Relaxed structures: Fm-3m NaF(100) on Ia-3 AgSbF6(100)

9 cells of NaF(100) on 1 of AgSbF6(100), with [01-1] along [001]; the film is strained by −0.6% and −0.6% in the plane and +0.4% along its normal. The learned potential PET-MAD placed the film on the substrate, for up to three pairs of terminations. DFT then relaxed up to 6 Å on each side of the interface, with the rest of the substrate held and the rest of the film rigid, and the same atoms of each slab alone.

The interface (16 Ag, 168 F, 72 Na and 16 Sb atoms), relaxed in r2SCAN+rVV10:
272
Lattice="9.5874 0 0 0 9.5874 0 0 0 50.4" pbc="T T F"
F 3.6 0.522 7.339
Ag 7.085 2.76 7.299
F 8.573 4.522 7.264
F 5.803 5.048 7.25
Ag 7.288 6.815 7.328
F 1.197 9.054 7.345
F 5.216 7.994 7.549
F 9.157 1.594 7.567
F 4.161 3.137 7.749
F 0.634 6.43 7.744
F 6.161 0.838 7.969
F 8.225 8.738 7.974
F 1.476 3.79 8.075
F 3.311 5.788 8.082
Sb 0.107 0.149 8.692
Sb 4.688 9.434 8.687
Sb 4.628 4.653 8.754
Sb 0.164 4.925 8.759
F 6.129 3.644 9.436
F 1.503 1.18 9.457
F 8.264 5.944 9.456
F 3.296 8.403 9.457
F 8.998 3.462 9.727
F 5.382 6.12 9.719
F 4.327 1.299 9.872
F 0.467 8.282 9.872
F 8.48 0.787 10.031
F 5.905 8.799 10.024
F 3.61 4.159 10.274
F 1.195 5.427 10.268
Ag 2.613 2.215 11.316
Ag 7.347 2.514 11.265
Ag 7.018 7.061 11.271
Ag 2.176 7.374 11.319
F 1.093 0.587 12.174
F 5.887 4.206 12.174
F 8.494 5.381 12.174
F 3.7 9 12.174
F 5.381 1.442 12.522
F 0.587 3.352 12.522
F 4.206 6.236 12.522
F 9 8.146 12.522
F 8.146 1.093 13.028
F 3.352 3.7 13.028
F 1.442 5.887 13.028
F 6.236 8.494 13.028
Sb 0 0 13.615
Sb 4.794 0 13.615
Sb 0 4.794 13.615
Sb 4.794 4.794 13.615
F 3.352 1.093 14.202
F 8.146 3.7 14.202
F 6.236 5.887 14.202
F 1.442 8.494 14.202
F 0.587 1.442 14.709
F 5.381 3.352 14.709
F 9 6.236 14.709
F 4.207 8.146 14.709
F 5.887 0.587 15.057
F 1.093 4.207 15.057
F 3.7 5.381 15.057
F 8.494 9 15.057
Ag 2.397 2.397 16.012
Ag 7.191 2.397 16.012
Ag 2.397 7.191 16.012
Ag 7.191 7.191 16.012
F 3.7 0.587 16.967
F 8.494 4.206 16.967
F 5.887 5.381 16.967
F 1.093 9 16.967
F 9 1.442 17.316
F 4.207 3.352 17.316
F 0.587 6.236 17.316
F 5.381 8.146 17.316
F 6.236 1.093 17.822
F 1.442 3.7 17.822
F 3.352 5.887 17.822
F 8.146 8.494 17.822
Sb 0 0 18.409
Sb 4.794 0 18.409
Sb 0 4.794 18.409
Sb 4.794 4.794 18.409
F 1.442 1.093 18.996
F 6.236 3.7 18.996
F 8.146 5.887 18.996
F 3.352 8.494 18.996
F 4.206 1.442 19.502
F 9 3.352 19.502
F 5.381 6.236 19.502
F 0.587 8.146 19.502
F 8.494 0.587 19.851
F 3.7 4.207 19.851
F 1.093 5.381 19.851
F 5.887 9 19.851
Ag 6.848 2.09 20.662
Ag 2.111 2.666 20.672
Ag 7.206 7.161 20.834
Ag 2.403 7.211 20.863
F 6.021 4.132 21.702
F 8.514 5.377 21.796
F 1.144 0.807 21.883
F 9.029 8.347 21.965
F 4.262 6.128 22.12
F 3.719 8.804 22.092
F 5.163 1.36 22.288
F 0.65 3.453 22.475
F 8.181 1.308 22.559
F 3.507 3.633 22.55
F 6.367 8.552 22.579
F 1.417 5.947 22.703
Sb 9.519 0.126 23.19
Sb 4.976 4.717 23.17
Sb 9.492 4.966 23.361
Sb 4.927 9.438 23.419
F 6.34 5.868 23.731
F 1.362 8.576 23.732
F 8.154 3.885 24.092
F 3.46 0.669 24.326
F 5.5 3.294 24.276
F 8.954 6.513 24.266
F 0.561 1.401 24.466
F 4.572 7.908 24.49
F 8.393 9.055 24.521
F 3.833 5.199 24.635
F 6.032 0.611 24.723
Ag 2.597 2.79 24.659
F 1.013 4.563 24.88
Ag 2.284 6.994 25.075
Na 7.247 0.875 26.938
F 2.484 2.5 26.937
F 2.441 8.749 26.933
Na 4.123 0.832 27.012
Na 0.812 0.852 26.984
Na 7.26 4.045 26.968
Na 7.278 7.282 26.982
F 5.627 2.48 27.126
F 8.868 2.472 27.104
Na 0.799 4.095 27.128
Na 4.14 4.13 27.072
F 5.7 5.675 27.108
F 2.45 5.765 27.059
F 8.837 5.663 27.167
Na 4.206 7.285 27.17
F 5.687 8.859 27.186
F 8.847 8.88 27.217
Na 0.709 7.285 27.305
F 0.905 0.877 29.335
F 4.041 0.867 29.339
F 7.258 0.892 29.415
Na 2.478 2.472 29.365
Na 5.671 2.468 29.364
Na 8.85 2.461 29.36
F 0.894 4.075 29.379
F 4.049 4.085 29.355
F 7.262 4.057 29.392
Na 2.474 5.68 29.42
Na 5.7 5.664 29.384
Na 8.827 5.653 29.423
F 4.067 7.267 29.404
F 7.27 7.266 29.413
Na 2.472 8.86 29.376
Na 5.696 8.879 29.407
Na 8.83 8.895 29.43
F 0.873 7.266 29.469
Na 0.88 0.878 31.67
Na 4.07 0.875 31.671
Na 7.264 0.886 31.689
F 2.476 2.474 31.67
F 5.657 2.473 31.682
F 8.874 2.472 31.68
Na 0.876 4.068 31.683
Na 4.073 4.071 31.676
Na 7.264 4.061 31.68
F 2.476 5.667 31.696
F 5.668 5.665 31.686
F 8.864 5.662 31.702
Na 0.872 7.269 31.713
Na 4.075 7.268 31.69
Na 7.266 7.267 31.69
F 2.475 8.868 31.681
F 5.667 8.869 31.695
F 8.866 8.874 31.704
F 0.876 0.876 33.982
F 4.071 0.876 33.982
F 7.267 0.876 33.982
Na 2.474 2.474 33.982
Na 5.669 2.474 33.982
Na 8.865 2.474 33.982
F 0.876 4.071 33.982
F 4.071 4.071 33.982
F 7.267 4.071 33.982
Na 2.474 5.669 33.982
Na 5.669 5.669 33.982
Na 8.865 5.669 33.982
F 0.876 7.267 33.982
F 4.071 7.267 33.982
F 7.267 7.267 33.982
Na 2.474 8.865 33.982
Na 5.669 8.865 33.982
Na 8.865 8.865 33.982
Na 0.876 0.876 36.265
Na 4.071 0.876 36.265
Na 7.267 0.876 36.265
F 2.474 2.474 36.265
F 5.669 2.474 36.265
F 8.865 2.474 36.265
Na 0.876 4.071 36.265
Na 4.071 4.071 36.265
Na 7.267 4.071 36.265
F 2.474 5.669 36.265
F 5.669 5.669 36.265
F 8.865 5.669 36.265
Na 0.876 7.267 36.265
Na 4.071 7.267 36.265
Na 7.267 7.267 36.265
F 2.474 8.865 36.265
F 5.669 8.865 36.265
F 8.865 8.865 36.265
F 0.876 0.876 38.548
F 4.071 0.876 38.548
F 7.267 0.876 38.548
Na 2.474 2.474 38.548
Na 5.669 2.474 38.548
Na 8.865 2.474 38.548
F 0.876 4.071 38.548
F 4.071 4.071 38.548
F 7.267 4.071 38.548
Na 2.474 5.669 38.548
Na 5.669 5.669 38.548
Na 8.865 5.669 38.548
F 0.876 7.267 38.548
F 4.071 7.267 38.548
F 7.267 7.267 38.548
Na 2.474 8.865 38.548
Na 5.669 8.865 38.548
Na 8.865 8.865 38.548
Na 0.881 0.879 40.847
Na 4.077 0.879 40.847
Na 7.273 0.879 40.847
F 2.481 2.477 40.841
F 5.677 2.477 40.841
F 8.873 2.477 40.841
Na 0.881 4.074 40.847
Na 4.077 4.074 40.847
Na 7.273 4.074 40.847
F 2.481 5.673 40.841
F 5.677 5.673 40.841
F 8.873 5.673 40.841
Na 0.881 7.27 40.847
Na 4.077 7.27 40.847
Na 7.273 7.27 40.847
F 2.481 8.869 40.841
F 5.677 8.869 40.841
F 8.873 8.869 40.841
Na 2.474 2.471 43.126
Na 5.67 2.471 43.126
Na 8.866 2.471 43.126
Na 2.474 5.667 43.126
Na 5.67 5.667 43.126
Na 8.866 5.667 43.126
Na 2.474 8.862 43.126
Na 5.67 8.862 43.126
Na 8.866 8.862 43.126
F 0.878 0.874 43.163
F 4.074 0.874 43.163
F 7.269 0.874 43.163
F 0.878 4.069 43.163
F 4.074 4.069 43.163
F 7.269 4.069 43.163
F 0.878 7.265 43.163
F 4.074 7.265 43.163
F 7.269 7.265 43.163

The strained slab of Fm-3m NaF(100) alone (72 F and 72 Na atoms), relaxed in r2SCAN+rVV10:
144
Lattice="9.5874 0 0 0 9.5874 0 0 0 30.24" pbc="T T F"
Na 0.888 0.869 7.107
Na 4.084 0.869 7.109
Na 7.279 0.869 7.108
F 2.486 2.467 7.091
F 5.682 2.467 7.092
F 8.878 2.467 7.091
Na 0.888 4.065 7.107
Na 4.084 4.065 7.108
Na 7.28 4.065 7.109
F 2.486 5.663 7.091
F 5.682 5.663 7.091
F 8.878 5.663 7.091
Na 0.888 7.261 7.108
Na 4.084 7.26 7.107
Na 7.279 7.261 7.107
F 2.486 8.859 7.091
F 5.682 8.859 7.092
F 8.877 8.859 7.09
F 0.887 0.87 9.396
F 4.083 0.871 9.397
F 7.279 0.87 9.397
Na 2.485 2.468 9.393
Na 5.681 2.468 9.393
Na 8.877 2.468 9.393
F 0.887 4.066 9.397
F 4.083 4.066 9.397
F 7.279 4.066 9.397
Na 2.484 5.664 9.393
Na 5.68 5.664 9.394
Na 8.877 5.664 9.393
F 0.887 7.262 9.397
F 4.083 7.262 9.397
F 7.279 7.262 9.396
Na 2.485 8.86 9.392
Na 5.681 8.86 9.394
Na 8.876 8.86 9.391
Na 0.889 0.869 11.692
Na 4.083 0.871 11.692
Na 7.279 0.871 11.691
F 2.486 2.469 11.691
F 5.681 2.469 11.691
F 8.878 2.469 11.691
Na 0.887 4.066 11.692
Na 4.083 4.067 11.692
Na 7.279 4.067 11.692
F 2.485 5.665 11.691
F 5.681 5.665 11.691
F 8.877 5.665 11.691
Na 0.887 7.262 11.693
Na 4.083 7.263 11.692
Na 7.278 7.263 11.691
F 2.485 8.861 11.692
F 5.681 8.861 11.692
F 8.877 8.86 11.691
F 0.887 0.872 13.986
F 4.083 0.872 13.986
F 7.279 0.872 13.986
Na 2.485 2.47 13.986
Na 5.681 2.47 13.986
Na 8.877 2.47 13.986
F 0.887 4.068 13.986
F 4.083 4.068 13.986
F 7.279 4.068 13.986
Na 2.485 5.666 13.986
Na 5.681 5.666 13.986
Na 8.877 5.666 13.986
F 0.887 7.263 13.986
F 4.083 7.263 13.986
F 7.279 7.263 13.986
Na 2.485 8.861 13.986
Na 5.681 8.861 13.986
Na 8.877 8.861 13.986
Na 0.887 0.872 16.269
Na 4.083 0.872 16.269
Na 7.279 0.872 16.269
F 2.485 2.47 16.269
F 5.681 2.47 16.269
F 8.877 2.47 16.269
Na 0.887 4.068 16.269
Na 4.083 4.068 16.269
Na 7.279 4.068 16.269
F 2.485 5.666 16.269
F 5.681 5.666 16.269
F 8.877 5.666 16.269
Na 0.887 7.263 16.269
Na 4.083 7.263 16.269
Na 7.279 7.263 16.269
F 2.485 8.861 16.269
F 5.681 8.861 16.269
F 8.877 8.861 16.269
F 0.887 0.872 18.552
F 4.083 0.872 18.552
F 7.279 0.872 18.552
Na 2.485 2.47 18.552
Na 5.681 2.47 18.552
Na 8.877 2.47 18.552
F 0.887 4.068 18.552
F 4.083 4.068 18.552
F 7.279 4.068 18.552
Na 2.485 5.666 18.552
Na 5.681 5.666 18.552
Na 8.877 5.666 18.552
F 0.887 7.263 18.552
F 4.083 7.263 18.552
F 7.279 7.263 18.552
Na 2.485 8.861 18.552
Na 5.681 8.861 18.552
Na 8.877 8.861 18.552
F 2.493 2.473 20.844
F 5.688 2.473 20.844
F 8.884 2.473 20.844
F 2.493 5.669 20.844
F 5.688 5.669 20.844
F 8.884 5.669 20.844
F 2.493 8.865 20.844
F 5.688 8.865 20.844
F 8.884 8.865 20.844
Na 0.893 0.875 20.851
Na 4.089 0.875 20.851
Na 7.285 0.875 20.851
Na 0.893 4.071 20.851
Na 4.089 4.071 20.851
Na 7.285 4.071 20.851
Na 0.893 7.266 20.851
Na 4.089 7.266 20.851
Na 7.285 7.266 20.851
Na 2.486 2.467 23.129
Na 5.682 2.467 23.129
Na 8.877 2.467 23.129
Na 2.486 5.663 23.129
Na 5.682 5.663 23.129
Na 8.877 5.663 23.129
Na 2.486 8.859 23.129
Na 5.682 8.859 23.129
Na 8.877 8.859 23.129
F 0.889 0.87 23.166
F 4.085 0.87 23.166
F 7.281 0.87 23.166
F 0.889 4.066 23.166
F 4.085 4.066 23.166
F 7.281 4.066 23.166
F 0.889 7.262 23.166
F 4.085 7.262 23.166
F 7.281 7.262 23.166
